Relaxed crystal structures

Rb2Ca2O3 (P21/c), relaxed in HSE06:
{"group": "P2_1/c", "cell": {"a": 6.673, "b": 7.009, "c": 6.909, "beta": 115.66}, "sites": [["Rb", "4e", 0.1809, 0.144, 0.4282], ["Ca", "4e", 0.3341, 0.6151, 0.5714], ["O", "2a", 0, 0, 0], ["O", "4e", 0.411, 0.6224, 0.2795]]}

Ca3PbSe4 (Pmmm), relaxed in HSE06:
{"group": "Pmmm", "cell": {"a": 4.245, "b": 6.007, "c": 8.521}, "sites": [["Ca", "1a", 0, 0, 0], ["Ca", "2t", 0.5, 0.5, 0.2478], ["Pb", "1c", 0, 0, 0.5], ["Se", "1e", 0, 0.5, 0], ["Se", "1g", 0, 0.5, 0.5], ["Se", "2s", 0.5, 0, 0.2404]]}

CaAg2Te2 (P-3m1), relaxed in HSE06:
{"group": "P-3m1", "cell": {"a": 4.618, "c": 7.527}, "sites": [["Ag", "2d", "1/3", "2/3", 0.3858], ["Ca", "1a", 0, 0, 0], ["Te", "2d", "1/3", "2/3", 0.7669]]}

Ca5Sb2Te2 (Cmce), relaxed in HSE06:
{"group": "Cmce", "cell": {"a": 15.473, "b": 8.55, "c": 8.603}, "sites": [["Ca", "4a", 0, 0, 0], ["Ca", "16g", 0.1276, 0.153, 0.3514], ["Sb", "8f", 0, 0.1544, 0.6549], ["Te", "8d", 0.2041, 0, 0]]}

Ca3PbSe4 (R-3m), relaxed in HSE06:
{"group": "R-3m", "cell": {"a": 4.239, "c": 41.773}, "sites": [["Pb", "3a", 0, 0, 0], ["Ca", "3b", 0, 0, 0.5], ["Ca", "6c", 0, 0, 0.2482], ["Se", "6c", 0, 0, 0.3781], ["Se", "6c", 0, 0, 0.1259]]}
